Relaxed structures from a DFT study of these cases:
- SnCl4 adsorbed on Si(100)-(2×1), with one Cl on each dimer atom
- the reaction SnCl4 → SnCl3* + Cl* (opening one of the surface's Si-Si bonds) on Si(100)-(2×1), with one Cl on each dimer atom

They can include metastable forms and reference structures, such as a clean host or a free molecule. Learned potentials proposed many of the starting structures, and made any amorphous part.

A slab (Cl12H16Si56Sn), relaxed in r2SCAN+rVV10 with the first 32 atoms held:
85
Lattice="10.8715 0 0 0 10.8715 0 0 0 30" pbc="T T F"
H 0.805 0.805 6.004
H 6.24 0.804 6
H 1.913 1.913 6.004
H 7.35 1.914 6
H 3.523 3.523 6.004
H 8.958 3.522 6
H 4.63 4.63 6.004
H 10.068 4.632 6
H 0.804 6.24 6
H 6.241 6.241 6.004
H 7.348 7.348 6.004
H 1.914 7.35 6
H 3.522 8.958 6
H 8.959 8.959 6.004
H 4.632 10.068 6
H 10.066 10.066 6.004
Si 0 0 6.927
Si 5.436 0 6.927
Si 2.718 2.718 6.927
Si 8.154 2.718 6.927
Si 0 5.436 6.927
Si 5.436 5.436 6.927
Si 2.718 8.154 6.927
Si 8.154 8.154 6.927
Si 4.077 1.359 8.286
Si 9.513 1.359 8.286
Si 1.359 4.077 8.286
Si 6.795 4.077 8.286
Si 4.077 6.795 8.286
Si 9.513 6.795 8.286
Si 1.359 9.513 8.286
Si 6.795 9.513 8.286
Si 8.132 0.022 9.644
Si 5.458 2.696 9.642
Si 10.85 2.74 9.643
Si 8.176 5.414 9.642
Si 2.696 5.458 9.643
Si 0.021 8.133 9.643
Si 5.414 8.176 9.643
Si 2.74 10.85 9.642
Si 1.358 1.357 10.921
Si 4.078 4.076 10.921
Si 6.797 6.796 10.921
Si 9.513 9.513 10.925
Si 6.795 1.36 11.078
Si 9.511 4.077 11.077
Si 1.358 6.796 11.077
Si 4.077 9.514 11.077
Si 0.001 0 12.248
Si 2.719 2.715 12.24
Si 5.44 5.435 12.24
Si 8.154 8.154 12.248
Si 5.435 0.001 12.476
Si 8.153 2.719 12.476
Si 10.869 5.438 12.472
Si 2.716 8.157 12.472
Si 9.578 1.294 13.727
Si 4.01 1.426 13.726
Si 1.422 4.008 13.714
Si 6.728 4.144 13.726
Si 4.146 6.732 13.714
Si 9.447 6.86 13.73
Si 6.86 9.448 13.727
Si 1.294 9.579 13.73
Si 2.213 0.507 14.943
Si 0.503 2.218 14.938
Si 4.931 3.223 14.939
Si 3.22 4.934 14.916
Si 7.647 5.941 14.943
Si 5.936 7.651 14.938
Si 10.369 8.657 14.944
Si 8.657 10.369 14.942
Cl 2.674 5.48 16.828
Cl 2.707 0.018 16.881
Cl 0.008 2.726 16.87
Cl 5.424 2.73 16.874
Cl 8.136 5.447 16.881
Cl 5.428 8.146 16.871
Cl 10.865 8.161 16.88
Cl 8.16 10.866 16.876
Cl 2.695 2.794 19.566
Cl 5.359 5.46 19.567
Cl 1.744 6.409 20.047
Sn 3.345 4.808 20.456
Cl 3.571 4.581 22.731

A slab (Cl12H16Si56Sn), relaxed in r2SCAN+rVV10 with the first 32 atoms held:
85
Lattice="10.8715 0 0 0 10.8715 0 0 0 30" pbc="T T F"
H 0.805 0.805 6.004
H 6.24 0.804 6
H 1.913 1.913 6.004
H 7.35 1.914 6
H 3.523 3.523 6.004
H 8.958 3.522 6
H 4.63 4.63 6.004
H 10.068 4.632 6
H 0.804 6.24 6
H 6.241 6.241 6.004
H 7.348 7.348 6.004
H 1.914 7.35 6
H 3.522 8.958 6
H 8.959 8.959 6.004
H 4.632 10.068 6
H 10.066 10.066 6.004
Si 0 0 6.927
Si 5.436 0 6.927
Si 2.718 2.718 6.927
Si 8.154 2.718 6.927
Si 0 5.436 6.927
Si 5.436 5.436 6.927
Si 2.718 8.154 6.927
Si 8.154 8.154 6.927
Si 4.077 1.359 8.286
Si 9.513 1.359 8.286
Si 1.359 4.077 8.286
Si 6.795 4.077 8.286
Si 4.077 6.795 8.286
Si 9.513 6.795 8.286
Si 1.359 9.513 8.286
Si 6.795 9.513 8.286
Si 8.134 0.021 9.644
Si 5.457 2.696 9.642
Si 10.85 2.74 9.644
Si 8.175 5.415 9.642
Si 2.697 5.457 9.644
Si 0.022 8.131 9.643
Si 5.415 8.176 9.644
Si 2.739 10.85 9.642
Si 1.36 1.358 10.923
Si 4.077 4.076 10.926
Si 6.795 6.794 10.923
Si 9.513 9.512 10.925
Si 6.794 1.36 11.077
Si 9.513 4.079 11.077
Si 1.358 6.795 11.079
Si 4.076 9.513 11.077
Si 2.717 2.718 12.249
Si 5.438 5.434 12.248
Si 8.154 8.151 12.248
Si 0.004 10.87 12.246
Si 5.433 0.001 12.473
Si 8.153 2.72 12.473
Si -0.001 5.436 12.479
Si 2.717 8.153 12.476
Si 9.581 1.296 13.72
Si 4.012 1.424 13.73
Si 1.422 4.012 13.733
Si 6.73 4.141 13.732
Si 4.141 6.729 13.727
Si 9.447 6.86 13.734
Si 6.856 9.446 13.723
Si 1.294 9.578 13.733
Si 2.217 0.503 14.947
Si 0.502 2.212 14.946
Si 4.932 3.22 14.948
Si 3.221 4.933 14.944
Si 7.647 5.94 14.947
Si 5.935 7.652 14.942
Si 10.364 8.662 14.946
Si 8.653 10.374 14.926
Cl 8.151 0.051 16.849
Cl 2.712 0.007 16.884
Cl 0.001 2.695 16.884
Cl 5.42 2.723 16.884
Cl 2.725 5.432 16.879
Cl 8.137 5.442 16.885
Cl 5.43 8.161 16.87
Cl 10.847 8.188 16.889
Cl 5.488 10.841 19.43
Cl 8.081 8.1 19.53
Cl 9.049 0.789 20.289
Sn 7.393 10.078 20.471
Cl 6.925 9.727 22.692

A slab (Cl12H16Si56Sn), relaxed in r2SCAN+rVV10 with the first 32 atoms held:
85
Lattice="10.8715 0 0 0 10.8715 0 0 0 30" pbc="T T F"
H 0.805 0.805 6.004
H 6.24 0.804 6
H 1.913 1.913 6.004
H 7.35 1.914 6
H 3.523 3.523 6.004
H 8.958 3.522 6
H 4.63 4.63 6.004
H 10.068 4.632 6
H 0.804 6.24 6
H 6.241 6.241 6.004
H 7.348 7.348 6.004
H 1.914 7.35 6
H 3.522 8.958 6
H 8.959 8.959 6.004
H 4.632 10.068 6
H 10.066 10.066 6.004
Si 0 0 6.927
Si 5.436 0 6.927
Si 2.718 2.718 6.927
Si 8.154 2.718 6.927
Si 0 5.436 6.927
Si 5.436 5.436 6.927
Si 2.718 8.154 6.927
Si 8.154 8.154 6.927
Si 4.077 1.359 8.286
Si 9.513 1.359 8.286
Si 1.359 4.077 8.286
Si 6.795 4.077 8.286
Si 4.077 6.795 8.286
Si 9.513 6.795 8.286
Si 1.359 9.513 8.286
Si 6.795 9.513 8.286
Si 8.132 0.022 9.643
Si 5.457 2.697 9.643
Si 10.85 2.74 9.643
Si 8.176 5.414 9.641
Si 2.696 5.458 9.644
Si 0.023 8.131 9.643
Si 5.414 8.176 9.643
Si 2.74 10.85 9.641
Si 1.361 1.36 10.921
Si 4.076 4.077 10.925
Si 6.794 6.792 10.921
Si 9.514 9.512 10.922
Si 6.794 1.36 11.076
Si 9.513 4.079 11.077
Si 1.359 6.795 11.079
Si 4.075 9.513 11.077
Si 0.004 0 12.241
Si 2.717 2.718 12.248
Si 5.435 5.436 12.246
Si 8.155 8.15 12.241
Si 5.432 0.002 12.471
Si 8.152 2.722 12.472
Si -0.001 5.436 12.478
Si 2.717 8.154 12.476
Si 9.582 1.298 13.714
Si 4.011 1.425 13.729
Si 1.423 4.011 13.73
Si 6.728 4.143 13.728
Si 4.142 6.729 13.727
Si 9.447 6.862 13.73
Si 6.856 9.443 13.713
Si 1.293 9.58 13.728
Si 2.215 0.503 14.944
Si 0.502 2.212 14.943
Si 4.932 3.222 14.944
Si 3.22 4.933 14.941
Si 7.648 5.941 14.942
Si 5.937 7.654 14.94
Si 10.364 8.664 14.942
Si 8.652 10.372 14.912
Cl 8.114 0.049 16.824
Cl 2.714 0.01 16.88
Cl 5.425 2.724 16.879
Cl 10.869 2.694 16.879
Cl 2.72 5.434 16.874
Cl 8.147 5.431 16.874
Cl 5.438 8.17 16.868
Cl 10.847 8.191 16.885
Cl 8.14 7.973 19.502
Cl 6.007 0.189 19.697
Cl 9.755 0.46 20.033
Sn 7.912 10.036 20.481
Cl 7.726 9.774 22.755

A slab (Cl12H16Si56Sn), relaxed in r2SCAN+rVV10 with the first 32 atoms held:
85
Lattice="10.8715 0 0 0 10.8715 0 0 0 30" pbc="T T F"
H 0.805 0.805 6.004
H 6.24 0.804 6
H 1.913 1.913 6.004
H 7.35 1.914 6
H 3.523 3.523 6.004
H 8.958 3.522 6
H 4.63 4.63 6.004
H 10.068 4.632 6
H 0.804 6.24 6
H 6.241 6.241 6.004
H 7.348 7.348 6.004
H 1.914 7.35 6
H 3.522 8.958 6
H 8.959 8.959 6.004
H 4.632 10.068 6
H 10.066 10.066 6.004
Si 0 0 6.927
Si 5.436 0 6.927
Si 2.718 2.718 6.927
Si 8.154 2.718 6.927
Si 0 5.436 6.927
Si 5.436 5.436 6.927
Si 2.718 8.154 6.927
Si 8.154 8.154 6.927
Si 4.077 1.359 8.286
Si 9.513 1.359 8.286
Si 1.359 4.077 8.286
Si 6.795 4.077 8.286
Si 4.077 6.795 8.286
Si 9.513 6.795 8.286
Si 1.359 9.513 8.286
Si 6.795 9.513 8.286
Si 8.132 0.022 9.643
Si 5.458 2.696 9.643
Si 10.85 2.74 9.642
Si 8.176 5.414 9.643
Si 2.697 5.457 9.643
Si 0.022 8.132 9.643
Si 5.414 8.176 9.642
Si 2.74 10.85 9.643
Si 1.359 1.36 10.921
Si 4.077 4.076 10.924
Si 6.794 6.795 10.921
Si 9.512 9.513 10.923
Si 6.795 1.359 11.078
Si 9.513 4.076 11.076
Si 1.359 6.795 11.076
Si 4.078 9.513 11.076
Si -0.001 0.002 12.243
Si 2.717 2.717 12.245
Si 5.437 5.436 12.245
Si 8.151 8.154 12.243
Si 5.435 0 12.475
Si 8.154 2.718 12.475
Si 0.001 5.434 12.472
Si 2.72 8.153 12.472
Si 9.579 1.295 13.727
Si 4.011 1.423 13.726
Si 1.425 4.011 13.725
Si 6.731 4.143 13.727
Si 4.143 6.729 13.725
Si 9.445 6.857 13.719
Si 6.859 9.447 13.727
Si 1.297 9.581 13.719
Si 2.213 0.502 14.941
Si 0.504 2.215 14.941
Si 4.934 3.22 14.937
Si 3.223 4.93 14.936
Si 7.651 5.941 14.941
Si 5.938 7.65 14.941
Si 10.368 8.657 14.921
Si 8.659 10.367 14.938
Cl 0.01 2.714 16.877
Cl 5.431 2.722 16.871
Cl 2.728 5.425 16.87
Cl 8.157 5.455 16.876
Cl 5.438 8.143 16.877
Cl 0.001 8.153 16.854
Cl 8.179 10.846 16.882
Cl 2.7 10.868 16.876
Cl 0.051 5.441 19.443
Cl 2.712 8.089 19.455
Sn 0.816 7.329 20.507
Cl 10.07 8.957 20.454
Cl 1.32 6.811 22.686

A slab (Cl12H16Si56Sn), relaxed in r2SCAN+rVV10 with the first 32 atoms held:
85
Lattice="10.8715 0 0 0 10.8715 0 0 0 30" pbc="T T F"
H 0.805 0.805 6.004
H 6.24 0.804 6
H 1.913 1.913 6.004
H 7.35 1.914 6
H 3.523 3.523 6.004
H 8.958 3.522 6
H 4.63 4.63 6.004
H 10.068 4.632 6
H 0.804 6.24 6
H 6.241 6.241 6.004
H 7.348 7.348 6.004
H 1.914 7.35 6
H 3.522 8.958 6
H 8.959 8.959 6.004
H 4.632 10.068 6
H 10.066 10.066 6.004
Si 0 0 6.927
Si 5.436 0 6.927
Si 2.718 2.718 6.927
Si 8.154 2.718 6.927
Si 0 5.436 6.927
Si 5.436 5.436 6.927
Si 2.718 8.154 6.927
Si 8.154 8.154 6.927
Si 4.077 1.359 8.286
Si 9.513 1.359 8.286
Si 1.359 4.077 8.286
Si 6.795 4.077 8.286
Si 4.077 6.795 8.286
Si 9.513 6.795 8.286
Si 1.359 9.513 8.286
Si 6.795 9.513 8.286
Si 8.134 0.02 9.644
Si 5.457 2.696 9.643
Si 10.851 2.74 9.643
Si 8.175 5.415 9.643
Si 2.696 5.458 9.643
Si 0.022 8.131 9.644
Si 5.415 8.176 9.642
Si 2.739 10.85 9.644
Si 1.357 1.357 10.924
Si 4.076 4.078 10.925
Si 6.796 6.796 10.923
Si 9.512 9.512 10.927
Si 6.795 1.359 11.077
Si 9.514 4.076 11.076
Si 1.359 6.795 11.079
Si 4.078 9.511 11.077
Si 2.714 2.72 12.246
Si 5.436 5.439 12.246
Si 0.001 -0.001 12.251
Si 8.153 8.152 12.251
Si 8.156 2.716 12.473
Si 0 5.435 12.477
Si 2.719 8.153 12.477
Si 5.437 10.869 12.472
Si 9.578 1.293 13.731
Si 4.01 1.42 13.719
Si 1.424 4.012 13.733
Si 6.734 4.144 13.72
Si 4.143 6.73 13.732
Si 9.447 6.857 13.732
Si 6.861 9.447 13.732
Si 1.297 9.577 13.732
Si 2.217 0.504 14.946
Si 0.503 2.214 14.946
Si 4.935 3.218 14.921
Si 3.225 4.929 14.945
Si 7.649 5.937 14.946
Si 5.939 7.651 14.948
Si 10.37 8.656 14.942
Si 8.658 10.367 14.945
Cl 2.723 0.019 16.881
Cl 0.004 2.703 16.884
Cl 5.444 2.708 16.851
Cl 2.752 5.401 16.893
Cl 8.131 5.431 16.883
Cl 5.447 8.146 16.886
Cl 10.866 8.162 16.879
Cl 8.166 10.856 16.882
Cl 5.482 0.014 19.473
Cl 8.127 2.679 19.472
Cl 4.58 3.552 20.365
Sn 6.208 1.939 20.499
Cl 6.66 1.493 22.705

A slab (Cl12H16Si56Sn), relaxed in r2SCAN+rVV10 with the first 32 atoms held:
85
Lattice="10.8715 0 0 0 10.8715 0 0 0 30" pbc="T T F"
H 0.805 0.805 6.004
H 6.24 0.804 6
H 1.913 1.913 6.004
H 7.35 1.914 6
H 3.523 3.523 6.004
H 8.958 3.522 6
H 4.63 4.63 6.004
H 10.068 4.632 6
H 0.804 6.24 6
H 6.241 6.241 6.004
H 7.348 7.348 6.004
H 1.914 7.35 6
H 3.522 8.958 6
H 8.959 8.959 6.004
H 4.632 10.068 6
H 10.066 10.066 6.004
Si 0 0 6.927
Si 5.436 0 6.927
Si 2.718 2.718 6.927
Si 8.154 2.718 6.927
Si 0 5.436 6.927
Si 5.436 5.436 6.927
Si 2.718 8.154 6.927
Si 8.154 8.154 6.927
Si 4.077 1.359 8.286
Si 9.513 1.359 8.286
Si 1.359 4.077 8.286
Si 6.795 4.077 8.286
Si 4.077 6.795 8.286
Si 9.513 6.795 8.286
Si 1.359 9.513 8.286
Si 6.795 9.513 8.286
Si 8.132 0.022 9.644
Si 5.457 2.696 9.642
Si 10.85 2.74 9.644
Si 8.176 5.414 9.642
Si 2.696 5.458 9.643
Si 0.022 8.132 9.642
Si 5.414 8.176 9.643
Si 2.74 10.85 9.642
Si 1.36 1.359 10.922
Si 4.076 4.076 10.922
Si 6.795 6.794 10.922
Si 9.514 9.512 10.922
Si 6.794 1.361 11.077
Si 9.512 4.079 11.078
Si 1.357 6.795 11.078
Si 4.075 9.513 11.077
Si 0.002 -0.001 12.244
Si 2.717 2.719 12.245
Si 5.437 5.433 12.243
Si 8.155 8.152 12.243
Si 5.433 0.003 12.471
Si 8.153 2.721 12.474
Si -0.001 5.437 12.477
Si 2.715 8.155 12.474
Si 9.58 1.296 13.719
Si 4.01 1.426 13.726
Si 1.424 4.012 13.727
Si 6.729 4.143 13.73
Si 4.14 6.727 13.718
Si 9.446 6.861 13.73
Si 6.858 9.449 13.716
Si 1.292 9.578 13.73
Si 2.214 0.504 14.942
Si 0.502 2.215 14.939
Si 4.931 3.221 14.942
Si 3.221 4.934 14.939
Si 7.645 5.945 14.942
Si 5.934 7.654 14.926
Si 10.363 8.662 14.942
Si 8.653 10.373 14.927
Cl 2.718 0.011 16.876
Cl 8.147 0.022 16.853
Cl 5.426 2.717 16.876
Cl 10.87 2.713 16.873
Cl 2.722 5.437 16.872
Cl 8.128 5.463 16.885
Cl 5.409 8.159 16.851
Cl 10.843 8.178 16.886
Cl 7.868 8.421 19.687
Cl 4.238 9.406 19.946
Cl 6.889 1.179 19.956
Sn 6.381 9.906 20.609
Cl 6.503 9.774 22.898
